Computed properties of MgAl2GeO6 (R-3)

MgAl2GeO6 was built from MgB2GeO6 (R-3; itself a constructed crystal) by replacing B by Al.

VASP relaxed the cell in HSE06, with PBE PAW potentials (O, Mg, Al, Ge_d), a 520 eV cutoff, Gaussian smearing of 0.02 eV, 25% exact exchange screened at 0.2 1/Å, and energies, forces and stresses corrected to twice the k-points along each axis by r2SCAN's change. A copy was also relaxed with r2SCAN (VASP).

Computing times, on virtual CPUs of a shared Intel Xeon server
Method | k-points | One run
HSE06 (VASP) | 3×3×3 | 6.5 min on 2 CPUs
r2SCAN (VASP) | 6×6×6 | 3.1 min on 1 CPU
r2SCAN+rVV10 (VASP) | 6×6×6 | 5.9 min on 1 CPU
TASK (VASP) | 6×6×6 | 2.4 min on 1 CPU
DD-RSH-CAM (VASP) | 4×4×4 | 5.3 min on 12 CPUs
RPA@r2SCAN (VASP) | n/a | 48 min on 16 CPUs
HSE06+BSE (VASP) | 6×6×6 | 18 min on 16 CPUs
One run is the wall time to compute the 10-atom cell from scratch, at fixed geometry with those k-points, plus any analysis of its bands, orbitals and charges, which differs between methods. One run of DD-RSH-CAM (VASP) leaves out the run for its permittivity. Semilocal runs correct the energies, forces and stresses of HSE06 (VASP) for a coarse k-mesh, and a single run's time leaves them out. The time of a method with +BSE in its name includes its semilocal bands and screening, but not the run whose gap it borrows. The RPA's time for a cell covers about twenty starts of its program, on the primitive cell and several k-meshes, which count as one run.

An atom moved by 0.8 Å as the cell relaxed, so its bonds may not be those that it was built with. Optical values are for the mean permittivity over polarisations, from direct transitions, broadened by 0.1 eV or more, and lack excitons, local fields and phonons. They have a k-mesh of their own (14×14×14), which can leave them a few per cent off. For HSE06 they come from its own bands, often on a coarser mesh. The onset of absorption is not the band gap. In tests on known crystals, it was typically 23% too low in PBEsol and 8% too low in r2SCAN, but 9% too high with the hybrid HSE06. The HSE06 k-mesh is coarse, which can put its gap about 0.1 eV off.

The crystal is trigonal (R-3). Its primitive cell in POSCAR format:
MgAl2GeO6
1.0
-1.4002 -4.883 -2.4252
2.8004 -4.883 0
-1.4002 -4.883 2.4252
Al O Mg Ge
2 6 1 1
Direct
0.8164 0.8164 0.8164
0.1836 0.1836 0.1836
0.1094 0.4112 0.7768
0.8906 0.5888 0.2232
0.4112 0.7768 0.1094
0.5888 0.2232 0.8906
0.7768 0.1094 0.4112
0.2232 0.8906 0.5888
0 0 0
0.5 0.5 0.5

At 0 K, PBEsol in the program VASP finds no imaginary vibration at the zone centre. The RPA's numerical error is about 5 meV per atom in a crystal with a clear gap and 15 in one without, or at times three times that, so it doesn't resolve smaller differences. In RPA@r2SCAN (VASP), at the HSE06 geometry, this crystal's formation energy from the elements is −2.842 eV/atom.

Band gap (eV): HSE06 gives 6.68, r2SCAN gives 5.48
Formation energy (eV/atom): HSE06 gives −2.670, r2SCAN gives −2.816
Volume per atom (Å³): HSE06 gives 9.95, r2SCAN gives 9.94
Onset of strong absorption (10 per μm), in eV: HSE06 gives 7.18, r2SCAN gives 6.23

In HSE06 the gap is indirect; the conduction edge is mainly O s and Ge s. The hybrid DD-RSH-CAM in the program VASP disagrees on the band gap, giving 8.81 eV. Excitons were added by the Bethe-Salpeter equation (HSE06+BSE, in VASP), on PBEsol bands moved rigidly to the gap of HSE06. In tests, such excitons' binding energies lay up to 35% above those of published calculations. The ions are held still. In a polar crystal their screening weakens the real binding, at times severalfold if it is well under 1 eV. The equation's k-mesh and limited bands can put its refractive index 5% off, or 10% near the absorption edge. HSE06's gap is often 1 to 3 eV too narrow in a wide-gap crystal, and about 1 eV in a thin film, which puts the excitons too low by as much, and an index up to 15% too high. In HSE06+BSE, the lowest direct exciton's binding energy is 0.67 eV, the lowest bright exciton's energy is 6.19 eV, the onset of strong absorption is 6.01 eV and the mean refractive index at 589 nm is 1.81. The binding energy counts from the smallest direct gap, and that exciton is bright.